Relaxed crystal structures

YTaSi (P4/nmm), relaxed in r2SCAN:
{"group": "P4/nmm", "origin": 2, "cell": {"a": 3.988, "c": 7.819}, "sites": [["Y", "2c", 0.25, 0.25, 0.3525], ["Ta", "2a", 0.75, 0.25, 0], ["Si", "2c", 0.25, 0.25, 0.7653]]}
